Relaxed surfaces of FeN (P63/mmc)

Miller indices refer to the conventional cell with roughly a = 2.8 Å, c = 5.0 Å. A slab's termination, or an adsorbate's site, needn't be the most stable one. Unless it was free, the lattice is the bulk crystal's, which may come from another functional.

A (21-30) slab (24 Fe and 24 N atoms), relaxed in r2SCAN with the first 18 atoms held:
48
Lattice="5.0385 0 0 0 7.4588 0 0 0 25.2134" pbc="T T F"
Fe 0 3.197 10.761
Fe 2.519 3.197 10.761
N 1.26 1.598 11.069
N 3.779 0 11.376
Fe 0 5.86 11.684
Fe 2.519 5.86 11.684
N 1.26 4.262 11.992
N 3.779 2.664 12.299
Fe 0 1.066 12.607
Fe 2.519 1.066 12.607
N 1.26 6.926 12.914
N 3.779 5.328 13.222
Fe 0 3.729 13.53
Fe 2.519 3.729 13.53
N 1.26 2.131 13.837
N 3.779 0.533 14.145
Fe 0 6.393 14.452
Fe 2.519 6.393 14.452
N 1.441 1.641 7.306
N 1.487 6.059 7.43
Fe 2.356 0.111 7.487
N 3.886 4.098 7.608
Fe 0.109 2.714 8.079
Fe 2.64 2.858 8.073
Fe 0.023 5.458 8.332
N 3.801 6.92 8.546
Fe 2.586 5.374 8.927
N 1.322 3.78 9.103
N 3.848 2.071 9.455
Fe 5.008 0.399 9.883
Fe 2.523 0.527 9.971
N 1.269 6.45 10.157
N 3.757 4.781 10.459
N 1.238 4.808 14.754
N 3.788 3.14 15.058
Fe 0.003 1.605 15.242
Fe 2.488 1.731 15.331
N 1.328 0.06 15.757
N 3.84 5.809 16.109
Fe 0.068 4.216 16.288
N 1.281 2.669 16.667
Fe 2.543 4.13 16.879
Fe 0.119 6.733 17.14
Fe 2.626 6.874 17.133
N 1.365 5.49 17.603
Fe 4.874 2.021 17.727
N 4.006 3.531 17.784
N 3.958 0.491 17.905

A (21-30) slab (24 Fe and 24 N atoms, net moment 0.2 μB), relaxed in r2SCAN with the first 18 atoms held:
48
Lattice="5.0385 0 0 0 7.4588 0 0 0 24.9058" pbc="T T F"
N 1.26 4.262 10.454
N 3.779 2.664 10.761
Fe 0 1.066 11.069
Fe 2.519 1.066 11.069
N 1.26 6.926 11.376
N 3.779 5.328 11.684
Fe 0 3.729 11.992
Fe 2.519 3.729 11.992
N 1.26 2.131 12.299
N 3.779 0.533 12.607
Fe 0 6.393 12.914
Fe 2.519 6.393 12.914
N 1.26 4.795 13.222
N 3.779 3.197 13.53
Fe 0 1.598 13.837
Fe 2.519 1.598 13.837
N 1.26 0 14.145
N 3.779 5.86 14.452
N 3.795 6.769 7.135
N 1.258 4.012 7.569
Fe 0.005 5.38 7.632
Fe 2.526 5.466 7.589
N 3.751 2.007 7.996
Fe 4.938 0.483 8.31
Fe 2.58 0.528 8.361
N 1.254 6.544 8.506
Fe 2.444 3.16 8.895
N 3.759 4.73 8.858
Fe 4.965 3.081 9.062
N 1.239 1.593 9.337
N 3.773 7.417 9.879
Fe 0.007 5.831 10.268
Fe 2.509 5.822 10.265
Fe 2.529 4.301 14.641
Fe 5.032 4.291 14.638
N 1.266 2.705 15.027
N 3.8 1.071 15.568
Fe 0.073 7.041 15.844
N 1.28 5.393 16.048
Fe 2.595 6.962 16.011
N 3.784 3.578 16.399
Fe 2.458 2.136 16.545
Fe 0.101 2.181 16.596
N 1.287 0.656 16.91
Fe 2.513 4.657 17.316
Fe 5.033 4.742 17.274
N 3.78 6.111 17.337
N 1.243 3.353 17.771

A (11-21) slab (32 Fe and 32 N atoms, net moment 1.4 μB), relaxed in r2SCAN with the first 26 atoms held:
64
Lattice="4.8829 0 0 0 10.4638 0 0 0 24.9997" pbc="T T F"
Fe 0 1.667 10.464
Fe 2.441 6.898 10.464
N 3.255 2.88 10.803
N 0.814 8.111 10.803
Fe 0 4.093 11.142
Fe 2.441 9.325 11.142
N 4.069 0.074 11.482
N 1.628 5.306 11.482
Fe 2.441 1.287 11.821
Fe 0 6.519 11.821
N 0.814 2.5 12.16
N 3.255 7.732 12.16
Fe 2.441 3.713 12.5
Fe 0 8.945 12.5
N 4.069 4.926 12.839
N 1.628 10.158 12.839
Fe 0 0.907 13.179
Fe 2.441 6.139 13.179
N 3.255 2.12 13.518
N 0.814 7.352 13.518
Fe 0 3.333 13.857
Fe 2.441 8.565 13.857
N 1.628 4.546 14.197
N 4.069 9.778 14.197
Fe 2.441 0.527 14.536
Fe 0 5.759 14.536
N 1.523 1.245 7.341
Fe 0.353 10.341 7.332
N 4.071 6.394 7.558
N 1.138 8.717 7.751
Fe 0.038 2.317 7.948
Fe 2.552 7.388 7.866
N 3.568 3.573 7.957
Fe 4.719 4.935 8.417
Fe 2.385 10.043 8.521
N 4.025 0.71 8.565
Fe 2.509 2.126 8.774
N 1.607 6.027 8.751
Fe 0.105 7.348 8.927
N 0.885 3.278 9.35
N 3.346 8.471 9.353
Fe 2.349 4.484 9.742
Fe 4.837 9.672 9.924
N 1.606 0.431 10.127
N 4.046 5.635 10.145
N 0.835 1.762 14.873
N 3.279 7.023 14.855
Fe 2.487 2.986 15.076
Fe 0.093 8.174 15.258
N 3.978 4.186 15.647
N 1.556 9.379 15.65
Fe 2.336 5.31 16.072
Fe 4.815 0.068 16.226
N 0.834 6.631 16.248
N 3.299 1.484 16.435
Fe 0.056 2.615 16.479
Fe 2.606 7.723 16.582
N 3.757 9.085 17.042
Fe 4.772 5.27 17.133
Fe 2.404 10.34 17.052
N 1.304 3.941 17.249
N 3.253 6.263 17.442
N 0.919 0.949 17.659
Fe 2.089 2.316 17.668

A (10-10) slab (10 Fe and 10 N atoms), relaxed in r2SCAN with the first 6 atoms held:
20
Lattice="2.8192 0 0 0 5.0385 0 0 0 25.5335" pbc="T T F"
N 1.41 1.26 11.139
N 0 3.779 11.953
Fe 1.41 0 12.767
Fe 1.41 2.519 12.767
N 0 1.26 13.581
N 1.41 3.779 14.394
N 0 3.762 7.162
Fe 1.41 2.57 7.897
Fe 1.41 4.953 7.89
N 0 1.242 8.438
N 1.41 3.766 9.549
Fe 0 2.521 10.378
Fe 0 5.035 10.362
Fe 0 0.004 15.172
Fe 0 2.518 15.155
N 1.41 1.272 15.984
N 0 3.797 17.095
Fe 1.41 0.086 17.643
Fe 1.41 2.469 17.636
N 0 1.276 18.372

A (10-13) slab (32 Fe and 32 N atoms, net moment 3.7 μB), relaxed in r2SCAN with the first 22 atoms held:
64
Lattice="2.8192 0 0 0 17.7801 0 0 0 25.2096" pbc="T T F"
N 0 0.801 11.106
N 1.41 9.691 11.106
Fe 0 2.856 11.221
Fe 1.41 11.746 11.221
N 0 4.91 11.336
N 1.41 13.8 11.336
Fe 1.41 6.295 11.913
Fe 0 15.185 11.913
N 0 7.679 12.49
N 1.41 16.569 12.49
Fe 1.41 0.844 12.605
Fe 0 9.734 12.605
N 1.41 2.899 12.72
N 0 11.789 12.72
Fe 0 4.283 13.297
Fe 1.41 13.173 13.297
N 1.41 5.668 13.873
N 0 14.558 13.873
Fe 1.41 7.723 13.989
Fe 0 16.613 13.989
N 0 0.887 14.104
N 1.41 9.777 14.104
Fe 0 0.305 7.018
N 1.41 16.976 7.074
N 0 2.135 7.371
N 1.41 11.152 7.428
Fe 1.41 3.413 7.796
Fe 0 12.235 7.919
N 0 4.851 8.23
N 1.41 13.686 8.373
Fe 1.41 15.603 8.409
Fe 0 6.783 8.58
N 0 8.933 8.744
Fe 1.41 10.191 9.057
Fe 0 1.476 9.225
N 0 11.611 9.741
N 1.41 2.83 9.76
N 0 15.91 9.827
Fe 1.41 4.807 9.869
Fe 0 13.685 9.907
N 1.41 6.937 9.971
Fe 0 8.336 10.542
Fe 1.41 17.15 10.563
Fe 0 11.208 14.647
Fe 1.41 2.243 14.668
N 0 3.641 15.239
Fe 0 5.771 15.341
Fe 1.41 14.673 15.303
N 0 7.748 15.449
N 1.41 12.448 15.383
N 1.41 16.747 15.468
Fe 1.41 9.102 15.985
Fe 0 0.387 16.153
N 1.41 1.645 16.466
Fe 1.41 3.795 16.629
Fe 0 12.755 16.801
N 0 14.672 16.836
N 1.41 5.727 16.98
Fe 1.41 16.123 17.291
Fe 0 7.165 17.414
N 1.41 8.443 17.839
N 0 17.206 17.782
N 0 11.382 18.136
Fe 1.41 10.274 18.191
